Relaxed surfaces of AgBiK2 (Cmcm)

Miller indices refer to the conventional cell with roughly a = 10.4 Å, b = 8.3 Å, c = 6.2 Å. A slab's termination, or an adsorbate's site, needn't be the most stable one. Unless it was free, the lattice is the bulk crystal's, which may come from another functional.

A (100) slab (6 Ag, 6 Bi and 12 K atoms), relaxed in r2SCAN+rVV10:
24
Lattice="6.2862 0 0 0 8.388 0 0 0 29.7539" pbc="T T F"
K 1.572 2.52 7.863
K 4.715 5.868 7.863
Bi 4.715 2.295 9.56
Bi 1.572 6.093 9.56
Ag 0 0 9.712
Ag 3.143 0 9.712
K 1.572 2.971 11.464
K 4.715 5.417 11.464
K 4.715 1.262 13.033
K 1.572 7.126 13.033
Bi 1.572 1.905 14.877
Ag 0 4.194 14.877
Ag 3.143 4.194 14.877
Bi 4.715 6.483 14.877
K 4.715 1.262 16.721
K 1.572 7.126 16.721
K 1.572 2.971 18.29
K 4.715 5.417 18.29
Ag 0 0 20.042
Ag 3.143 0 20.042
Bi 4.715 2.295 20.194
Bi 1.572 6.093 20.194
K 1.572 2.52 21.891
K 4.715 5.868 21.891

A (110) slab (4 Ag, 4 Bi and 8 K atoms), relaxed in r2SCAN+rVV10:
16
Lattice="6.2862 0 0 0 6.736 0 0 0 28.4018" pbc="T T F"
K 4.715 6.537 8.16
Bi 4.715 3.06 9.139
K 1.572 4.41 9.824
Ag 3.202 1.57 10.955
Ag 6.227 1.57 10.955
K 4.715 5.008 12.14
Bi 1.572 0.075 12.63
K 1.572 3.398 14.075
K 4.715 1.142 14.327
Bi 4.715 4.465 15.771
K 1.572 6.268 16.262
Ag 0.059 2.971 17.446
Ag 3.084 2.971 17.446
K 4.715 0.13 18.578
Bi 1.572 1.48 19.262
K 1.572 4.739 20.242

A (310) slab (8 Ag, 8 Bi and 16 K atoms), relaxed in r2SCAN+rVV10:
32
Lattice="6.2862 0 0 0 13.6416 0 0 0 27.0523" pbc="T T F"
K 4.715 4.265 7.113
Bi 4.715 8.057 7.805
K 4.715 11.425 8.603
Ag 0.09 6.224 9.019
Ag 3.053 6.224 9.019
K 1.572 9.164 9.129
K 1.572 0.583 9.201
Bi 1.572 3.919 9.454
Bi 4.715 0.375 10.905
K 4.715 3.938 11.218
K 4.715 8.39 11.43
Ag 0.012 11.909 11.819
Ag 3.131 11.909 11.819
K 1.572 6.065 12.353
K 1.572 1.753 12.561
Bi 1.572 9.826 12.758
Bi 4.715 6.057 14.294
K 4.715 0.489 14.491
K 4.715 9.818 14.7
Ag 3.155 3.974 15.233
Ag 6.274 3.974 15.233
K 1.572 7.493 15.622
K 1.572 11.945 15.834
Bi 1.572 1.867 16.148
Bi 4.715 11.965 17.598
K 4.715 1.659 17.851
K 4.715 6.72 17.923
Ag 3.234 9.659 18.033
Ag 6.196 9.659 18.033
K 1.572 4.459 18.449
Bi 1.572 7.827 19.247
K 1.572 11.619 19.939
